Relaxed structures from a DFT study of gaseous SnCpMe3; name: (cyclopentadienyl)trimethyltin

They can include metastable forms and fragments. An ion may have rearranged or come apart. Learned potentials proposed many of the starting structures.

The neutral form of SnCpMe3 (8 C, 14 H and 1 Sn atoms, singlet), relaxed in ωB97X-D3(BJ):
23
pbc="F F F"
Sn -0.644 0.495 0.433
C 2.36 -0.896 -1.027
C 1.621 0.208 -1.352
C 0.205 -0.194 -1.475
C 0.215 -1.661 -1.313
C 1.488 -2.056 -1.003
H 3.43 -0.91 -0.809
H 1.987 1.231 -1.466
H -0.427 0.265 -2.247
H -0.667 -2.3 -1.391
H 1.804 -3.074 -0.767
C -0.667 2.627 0.348
H 0.36 3.016 0.281
H -1.139 3.045 1.25
H -1.232 2.974 -0.53
C -2.638 -0.256 0.534
H -3.163 0.158 1.408
H -2.629 -1.352 0.619
H -3.202 0.02 -0.37
C 0.57 -0.234 2.013
H -0.052 -0.583 2.85
H 1.173 -1.074 1.64
H 1.247 0.553 2.375

The cation of SnCpMe3 (8 C, 14 H and 1 Sn atoms, charge +1, doublet), relaxed in ωB97X-D3(BJ):
23
pbc="F F F"
Sn -0.165 0.196 1.062
C -0.157 0.207 -2.678
C -0.96 -0.543 -1.748
C -0.093 -1.234 -0.835
C 1.236 -0.998 -1.328
C 1.17 -0.068 -2.424
H -0.548 0.876 -3.446
H -2.052 -0.586 -1.742
H -0.384 -2.14 -0.293
H 2.149 -1.456 -0.937
H 2.032 0.342 -2.952
C 0.32 2.087 0.263
H 1.308 2.071 -0.218
H 0.349 2.816 1.087
H -0.434 2.415 -0.464
C -2.172 -0.104 1.646
H -2.335 0.369 2.626
H -2.391 -1.177 1.741
H -2.864 0.349 0.923
C 1.303 -0.735 2.26
H 1.263 -0.307 3.273
H 1.114 -1.815 2.335
H 2.309 -0.566 1.851

The anion of SnCpMe3 (8 C, 14 H and 1 Sn atoms, charge -1, doublet), relaxed in ωB97X-D3(BJ):
23
pbc="F F F"
Sn -0.908 -0.565 0.451
C 1.148 0.838 -2.585
C 0.726 -0.486 -2.377
C 1.43 -1.003 -1.239
C 2.295 0.023 -0.77
C 2.12 1.152 -1.594
H 0.774 1.518 -3.355
H -0.011 -1.034 -2.971
H 1.414 -2.04 -0.893
H 2.977 -0.054 0.082
H 2.626 2.116 -1.475
C -0.894 1.589 0.322
H -0.005 1.917 -0.235
H -0.873 2.018 1.34
H -1.797 1.949 -0.196
C -2.938 -0.903 1.3
H -3.056 -0.264 2.194
H -3.075 -1.956 1.597
H -3.721 -0.638 0.571
C 0.286 -0.993 2.224
H 0.306 -2.072 2.446
H 1.318 -0.645 2.067
H -0.144 -0.466 3.095

The neutral form of SnCpMe2 (7 C, 11 H and 1 Sn atoms, doublet), relaxed in ωB97X-D3(BJ):
19
pbc="F F F"
Sn 0.252 -1.283 -0.682
C 0.639 1.347 0.352
C 1.314 0.094 0.728
C 0.754 -0.265 2.043
C -0.236 0.631 2.352
C -0.309 1.628 1.305
H 0.855 1.926 -0.548
H 2.378 -0.057 0.511
H 1.066 -1.128 2.635
H -0.877 0.599 3.235
H -1.013 2.463 1.28
C 0.847 -0.639 -2.652
H 1.941 -0.554 -2.722
H 0.397 0.347 -2.853
H 0.498 -1.348 -3.417
C -1.855 -0.985 -0.427
H -2.033 -0.559 0.57
H -2.217 -0.282 -1.192
H -2.401 -1.934 -0.52

The cation of SnCpMe2 (7 C, 11 H and 1 Sn atoms, charge +1, singlet), relaxed in ωB97X-D3(BJ):
19
pbc="F F F"
Sn -0.006 -0.162 -0.87
C 0.934 1.189 0.655
C 1.357 -0.21 0.912
C 0.486 -0.714 1.925
C -0.426 0.29 2.289
C -0.167 1.442 1.529
H 1.55 1.946 0.163
H 2.329 -0.628 0.636
H 0.526 -1.725 2.334
H -1.231 0.18 3.017
H -0.72 2.382 1.577
C 0.984 -0.2 -2.726
H 2.019 0.145 -2.608
H 0.453 0.454 -3.433
H 0.978 -1.227 -3.121
C -2.008 -0.718 -0.595
H -2.293 -0.61 0.458
H -2.637 -0.073 -1.226
H -2.128 -1.762 -0.916

The anion of SnCpMe2 (7 C, 11 H and 1 Sn atoms, charge -1, singlet), relaxed in ωB97X-D3(BJ):
19
pbc="F F F"
Sn -0.94 1.037 -0.246
C 2.303 0.663 1.413
C 1.423 0.095 2.388
C 0.495 -0.708 1.731
C 0.75 -0.622 0.313
C 1.919 0.21 0.154
H 3.109 1.375 1.62
H 1.446 0.3 3.463
H -0.318 -1.277 2.19
H 0.402 -1.349 -0.425
H 2.384 0.464 -0.802
C -2.518 -0.538 -0.235
H -3.407 -0.167 -0.779
H -2.175 -1.461 -0.736
H -2.833 -0.794 0.792
C -0.552 0.729 -2.42
H -1.407 1.121 -3.001
H -0.439 -0.342 -2.665
H 0.356 1.263 -2.753
